Relaxed structures: I-42d ZnGeAs2(100) on I4/mmm Sr2TiO4(001)

1 cell of ZnGeAs2(100) on 4 of Sr2TiO4(001), with [010] along [1-10]; the film is strained by −1.7% and −2.9% in the plane and +2.3% along its normal. The learned potential PET-MAD placed the film on the substrate, for up to three pairs of terminations. DFT then relaxed up to 6 Å on each side of the interface, with the rest of the substrate held and the rest of the film rigid, and the same atoms of each slab alone.

The interface (32 As, 16 Ge, 48 O, 24 Sr, 12 Ti and 16 Zn atoms), relaxed in r2SCAN+rVV10:
148
Lattice="3.8813 3.8813 0 -7.7626 7.7626 0 0 0 56" pbc="T T F"
O -0.007 3.88 7.255
O 3.875 3.88 7.255
O -3.888 7.762 7.255
O -0.007 7.762 7.255
Sr -1.936 1.946 7.421
Sr 1.946 1.946 7.421
Sr -5.817 5.828 7.421
Sr -1.936 5.828 7.421
Ti 0.002 0.004 9.195
O -0.003 1.942 9.207
Ti -3.879 3.885 9.195
O -1.944 3.882 9.209
Ti 0.002 3.885 9.195
O 1.937 3.882 9.209
O -3.884 5.823 9.207
O -0.003 5.823 9.207
O -5.825 7.764 9.209
Ti -3.879 7.767 9.195
O -1.944 7.764 9.209
O -3.884 9.704 9.207
Sr -1.939 1.944 11.053
Sr 1.942 1.944 11.053
Sr -5.82 5.825 11.053
Sr -1.939 5.825 11.053
O -0.005 3.882 11.208
O 3.876 3.882 11.208
O -3.886 7.763 11.208
O -0.005 7.763 11.208
O -1.941 1.941 13.521
O 1.941 1.941 13.521
O -5.822 5.822 13.521
O -1.941 5.822 13.521
Sr 0 0 13.68
Sr -3.881 3.881 13.68
Sr 0 3.881 13.68
Sr -3.881 7.763 13.68
Ti -1.941 1.941 15.511
O 0 1.941 15.511
Ti 1.941 1.941 15.511
O -1.941 3.881 15.511
O 1.941 3.881 15.511
Ti -5.822 5.822 15.511
O -3.881 5.822 15.511
Ti -1.941 5.822 15.511
O 0 5.822 15.511
O -5.822 7.763 15.511
O -1.941 7.763 15.511
O -3.881 9.703 15.511
Sr 0 0 17.342
Sr -3.881 3.881 17.342
Sr 0 3.881 17.342
Sr -3.881 7.763 17.342
O -1.941 1.941 17.5
O 1.941 1.941 17.5
O -5.822 5.822 17.5
O -1.941 5.822 17.5
O -0.021 0.036 19.788
O -3.844 3.855 19.796
O -0.022 3.875 19.802
O -3.886 7.754 19.808
Sr -1.938 1.951 19.97
Sr -5.812 5.819 19.979
Sr -1.965 5.85 19.974
Sr -5.79 9.673 19.973
Ti 0.011 3.89 21.656
O 1.905 3.892 21.805
O -3.874 5.833 21.774
O 0.006 5.795 21.833
Ti -7.752 7.76 21.843
O -5.809 7.767 21.817
Ti -3.873 7.761 21.769
O -1.952 7.757 21.812
O -3.873 9.682 21.77
O 0.01 1.98 21.867
Ti -3.875 3.89 21.864
O -1.895 3.878 21.875
Sr -1.908 1.931 23.686
O -3.89 3.924 23.686
Sr -5.818 5.839 23.717
Sr -1.937 5.844 23.705
Sr -5.781 9.695 23.706
O -3.949 11.574 23.654
O -3.902 7.73 23.834
O 0.067 3.968 24.062
Zn -3.776 7.776 25.84
Ge 0.007 3.866 25.889
As 0.1 1.632 26.451
As 0.012 6.122 26.594
As -3.64 10.015 26.583
As -3.728 5.561 26.761
Zn -5.675 9.697 27.997
Zn -1.765 1.973 28.069
Ge -5.738 5.798 28.154
Ge -1.811 5.882 28.221
As 2.063 3.879 29.511
As -5.676 7.797 29.525
As -1.787 3.879 29.56
As -1.822 7.798 29.644
Zn -3.723 3.907 31.003
Ge 0.154 3.9 30.993
Ge -7.626 7.779 30.963
Zn -3.79 7.774 31.013
As 0.136 1.959 32.417
As -3.746 5.841 32.449
As 0.136 5.85 32.433
As -3.748 9.71 32.433
Zn -1.8 1.952 33.876
Ge -5.689 5.846 33.882
Ge -1.803 5.834 33.883
Zn -5.692 9.731 33.879
As -1.808 3.888 35.325
As 2.076 3.901 35.341
As -5.686 7.791 35.325
As -1.804 7.781 35.309
Zn -3.751 3.909 36.772
Ge 0.133 3.905 36.774
Ge -7.625 7.775 36.775
Zn -3.741 7.774 36.768
As 0.136 1.959 38.202
As -3.746 5.841 38.233
As 0.136 5.85 38.218
As -3.748 9.71 38.218
Zn -1.8 1.952 39.661
Ge -5.689 5.846 39.666
Ge -1.803 5.834 39.667
Zn -5.692 9.731 39.664
As -1.808 3.888 41.11
As 2.076 3.901 41.125
As -5.686 7.791 41.11
As -1.804 7.781 41.094
Zn -3.751 3.909 42.556
Ge 0.133 3.905 42.558
Ge -7.625 7.775 42.559
Zn -3.741 7.774 42.553
As -3.772 9.682 43.937
As 0.13 1.987 43.99
As -3.763 5.845 44.009
As 0.155 5.846 44.04
Ge -5.745 5.803 45.406
Zn -5.66 9.81 45.433
Zn -1.768 2.136 45.534
Ge -1.831 5.79 45.492
As 2.863 3.918 46.835
As -6.254 7.793 46.783
As -2.169 7.788 46.929
As -1.447 3.994 47.088
Zn -3.741 3.91 47.262
Ge -3.68 10.955 48.739

The strained slab of I-42d ZnGeAs2(100) alone (32 As, 16 Ge and 16 Zn atoms), relaxed in r2SCAN+rVV10:
64
Lattice="3.8813 3.8813 0 -7.7626 7.7626 0 0 0 38.4" pbc="T T F"
Ge -0.998 3.971 7.401
Zn -3.723 7.783 8.651
As -3.644 10.083 8.835
As -3.739 5.471 9.035
As 0.159 2.78 9.105
As 0.138 5.28 9.181
Zn -5.484 9.765 10.42
Ge -5.749 5.791 10.453
Zn -1.684 2 10.56
Ge -1.849 5.761 10.574
As -5.69 7.795 11.872
As -1.849 7.756 11.937
As 2.127 3.89 11.963
As -1.883 3.874 12.057
Zn -3.85 3.905 13.436
Ge 0.141 3.902 13.392
Ge -7.587 7.779 13.399
Zn -3.788 7.773 13.377
As 0.139 1.959 14.825
As 0.138 5.851 14.841
As -3.746 9.71 14.841
As -3.744 5.842 14.857
Zn -1.798 1.952 16.284
Ge -5.687 5.846 16.29
Ge -1.801 5.835 16.291
Zn -5.689 9.731 16.287
As -1.805 3.888 17.733
As 2.078 3.901 17.749
As -5.684 7.791 17.733
As -1.802 7.781 17.717
Zn -3.749 3.909 19.18
Ge 0.135 3.905 19.182
Ge -7.623 7.775 19.183
Zn -3.739 7.774 19.176
As 0.139 1.959 20.61
As -3.744 5.842 20.641
As 0.138 5.851 20.626
As -3.746 9.71 20.626
Zn -1.798 1.952 22.069
Ge -5.687 5.846 22.074
Ge -1.801 5.835 22.075
Zn -5.689 9.731 22.072
As -1.805 3.888 23.518
As 2.078 3.901 23.534
As -5.684 7.791 23.518
As -1.802 7.781 23.502
Zn -3.749 3.909 24.964
Ge 0.135 3.905 24.966
Ge -7.623 7.775 24.968
Zn -3.739 7.774 24.961
As -3.77 9.682 26.345
As 0.133 1.988 26.398
As -3.761 5.845 26.417
As 0.158 5.846 26.448
Ge -5.742 5.804 27.814
Zn -5.658 9.811 27.841
Zn -1.766 2.136 27.942
Ge -1.828 5.79 27.9
As 2.866 3.918 29.243
As -6.251 7.793 29.191
As -2.167 7.789 29.337
As -1.445 3.995 29.496
Zn -3.739 3.91 29.67
Ge -3.677 10.955 31.147

The interface (32 As, 16 Ge, 48 O, 24 Sr, 12 Ti and 16 Zn atoms), relaxed in r2SCAN+rVV10:
148
Lattice="3.8813 3.8813 0 -7.7626 7.7626 0 0 0 56" pbc="T T F"
O -0.007 3.88 6.668
O 3.875 3.88 6.668
O -3.888 7.762 6.668
O -0.007 7.762 6.668
Sr -1.936 1.946 6.835
Sr 1.946 1.946 6.835
Sr -5.817 5.828 6.835
Sr -1.936 5.828 6.835
Ti 0.002 0.004 8.608
O -0.003 1.942 8.62
Ti -3.879 3.885 8.608
O -1.944 3.882 8.622
Ti 0.002 3.885 8.608
O 1.937 3.882 8.622
O -3.884 5.823 8.62
O -0.003 5.823 8.62
O -5.825 7.764 8.622
Ti -3.879 7.767 8.608
O -1.944 7.764 8.622
O -3.884 9.704 8.62
Sr -1.939 1.944 10.467
Sr 1.942 1.944 10.467
Sr -5.82 5.825 10.467
Sr -1.939 5.825 10.467
O -0.005 3.882 10.622
O 3.876 3.882 10.622
O -3.886 7.763 10.622
O -0.005 7.763 10.622
O -1.941 1.941 12.934
O 1.941 1.941 12.934
O -5.822 5.822 12.934
O -1.941 5.822 12.934
Sr 0 0 13.093
Sr -3.881 3.881 13.093
Sr 0 3.881 13.093
Sr -3.881 7.763 13.093
Ti -1.941 1.941 14.924
O 0 1.941 14.924
Ti 1.941 1.941 14.924
O -1.941 3.881 14.924
O 1.941 3.881 14.924
Ti -5.822 5.822 14.924
O -3.881 5.822 14.924
Ti -1.941 5.822 14.924
O 0 5.822 14.924
O -5.822 7.763 14.924
O -1.941 7.763 14.924
O -3.881 9.703 14.924
Sr 0 0 16.755
Sr -3.881 3.881 16.755
Sr 0 3.881 16.755
Sr -3.881 7.763 16.755
O -1.941 1.941 16.914
O 1.941 1.941 16.914
O -5.822 5.822 16.914
O -1.941 5.822 16.914
O -3.874 3.882 19.222
O -0.009 3.889 19.221
O -7.753 7.759 19.218
O -3.889 7.769 19.22
Sr -1.943 1.946 19.373
Sr 1.942 1.941 19.371
Sr -5.818 5.824 19.372
Sr -1.935 5.821 19.374
O 0.004 1.939 21.207
Ti -3.879 3.888 21.234
O -1.941 3.885 21.234
Ti 0.002 3.882 21.233
O 1.945 3.879 21.206
O -3.878 5.829 21.214
O 0.002 5.826 21.228
Ti -7.757 7.76 21.221
O -5.819 7.764 21.222
Ti -3.878 7.766 21.224
O -1.942 7.77 21.205
O -3.88 9.706 21.216
Sr 1.942 1.944 23.004
Sr -5.815 5.823 23.013
Sr -1.937 5.844 23.009
Sr 1.954 5.804 22.988
O 0.025 3.859 23.169
O -3.879 7.777 23.18
O -0.043 7.793 23.172
O -3.878 11.639 23.175
As -2.304 2.478 26.132
As -2.322 4.975 26.193
Ge -4.372 5.398 27.61
Ge -0.291 5.692 27.614
Zn -0.654 1.825 27.74
Zn -2.987 9.347 27.849
As -3.9 7.41 28.941
As -3.911 11.405 28.868
As 0.024 3.717 28.99
As -0.185 7.501 29.203
Zn -1.973 3.646 30.394
Ge 1.94 3.643 30.426
Ge -5.85 7.624 30.361
Zn -2.108 7.519 30.582
As -2.014 5.548 31.92
As 1.913 5.602 31.87
As -5.875 9.488 31.861
As -2.027 9.558 31.867
Zn -0.058 1.703 33.321
Ge -3.946 5.597 33.326
Ge -0.06 5.586 33.327
Zn -3.949 9.482 33.324
As -0.065 3.64 34.77
As -3.944 7.543 34.77
As -0.061 7.533 34.754
As -3.944 11.415 34.786
Zn -2.008 3.66 36.217
Ge 1.876 3.656 36.219
Ge -5.882 7.527 36.22
Zn -1.998 7.525 36.213
As -5.883 9.473 37.646
As -2.003 5.593 37.678
As 1.878 5.602 37.662
As -2.005 9.461 37.663
Zn -0.058 1.703 39.105
Ge -3.946 5.597 39.111
Ge -0.06 5.586 39.112
Zn -3.949 9.482 39.109
As -0.061 7.533 40.539
As -0.065 3.64 40.555
As -3.944 7.543 40.555
As -3.944 11.415 40.57
Zn -2.008 3.66 42.001
Ge 1.876 3.656 42.003
Ge -5.882 7.527 42.004
Zn -1.998 7.525 41.998
As 1.878 5.602 43.447
As -5.883 9.473 43.431
As -2.005 9.461 43.447
As -2.003 5.593 43.463
Zn -0.041 1.784 44.821
Ge -3.928 5.548 44.908
Ge -0.108 5.565 44.944
Zn -3.941 9.405 44.913
As -3.872 11.483 46.139
As 0.075 3.621 46.389
As -4.001 7.443 46.371
As -0.056 7.507 46.449
Zn -1.869 2.656 47.439
Zn -2.128 8.148 47.64
Ge 2.11 4.053 47.711
Ge -5.979 7.737 47.772
As -5.287 9.793 49.194
As -2.766 9.773 49.314

The strained slab of I-42d ZnGeAs2(100) alone (32 As, 16 Ge and 16 Zn atoms), relaxed in r2SCAN+rVV10:
64
Lattice="3.8813 3.8813 0 -7.7626 7.7626 0 0 0 38.4" pbc="T T F"
As -2.322 2.522 7.567
As -2.323 5.032 7.703
Ge -0.272 5.72 9.12
Zn -0.703 1.859 9.228
Ge -4.355 5.413 9.171
Zn -2.963 9.372 9.427
As -3.921 11.442 10.39
As 0.011 3.734 10.499
As -3.901 7.434 10.492
As -0.175 7.501 10.74
Zn -1.964 3.658 11.93
Ge 1.927 3.659 11.943
Ge -5.861 7.648 11.896
Zn -2.102 7.535 12.118
As 1.903 5.611 13.4
As -5.885 9.512 13.392
As -2.038 9.575 13.399
As -2.023 5.563 13.454
Zn -0.068 1.724 14.853
Ge -3.957 5.618 14.858
Ge -0.071 5.606 14.859
Zn -3.96 9.503 14.856
As -0.075 3.66 16.302
As -3.954 7.563 16.302
As -0.072 7.553 16.286
As -3.955 11.435 16.318
Zn -2.019 3.681 17.748
Zn -2.009 7.545 17.745
Ge 1.865 3.677 17.751
Ge -5.893 7.547 17.752
As -2.014 5.613 19.21
As 1.868 5.622 19.194
As -5.894 9.494 19.178
As -2.016 9.482 19.195
Zn -0.068 1.724 20.637
Ge -3.957 5.618 20.643
Ge -0.071 5.606 20.644
Zn -3.96 9.503 20.641
As -0.075 3.66 22.087
As -3.954 7.563 22.087
As -0.072 7.553 22.071
As -3.955 11.435 22.102
Zn -2.019 3.681 23.533
Ge 1.865 3.677 23.535
Ge -5.893 7.547 23.536
Zn -2.009 7.545 23.53
As -2.014 5.613 24.995
As 1.868 5.622 24.979
As -5.894 9.494 24.963
As -2.016 9.482 24.979
Zn -0.051 1.805 26.354
Ge -3.938 5.569 26.44
Zn -3.951 9.425 26.445
Ge -0.118 5.586 26.476
As -3.882 11.504 27.671
As 0.065 3.642 27.921
As -4.012 7.464 27.903
As -0.067 7.528 27.981
Zn -1.88 2.677 28.971
Ge 2.099 4.073 29.243
Zn -2.138 8.168 29.172
Ge -5.99 7.758 29.303
As -5.298 9.813 30.726
As -2.777 9.793 30.846
